Relaxed surfaces of AlTe (C2/m)

Miller indices refer to the conventional cell with roughly a = 15.8 Å, b = 4.1 Å, c = 8.8 Å, beta = 116.5°. A slab's termination, or an adsorbate's site, needn't be the most stable one. Unless it was free, the lattice is the bulk crystal's, which may come from another functional.

A (100) slab (8 Al and 8 Te atoms), relaxed in r2SCAN+rVV10:
16
Lattice="4.0814 0 0 0 8.5428 0 0 0 25.6599" pbc="T T F"
Te 0 5.862 7.136
Te 2.041 1.806 7.198
Al 2.041 4.356 7.955
Al 0 1.232 8.87
Al 0 7.301 9.464
Al 2.041 4.161 10.413
Te 2.041 6.722 11.141
Te 0 2.648 11.214
Te 2.041 0.772 14.446
Te 0 5.241 14.519
Al 0 7.801 15.247
Al 2.041 4.662 16.196
Al 2.041 2.188 16.79
Al 0 7.607 17.705
Te 0 1.614 18.462
Te 2.041 6.101 18.524
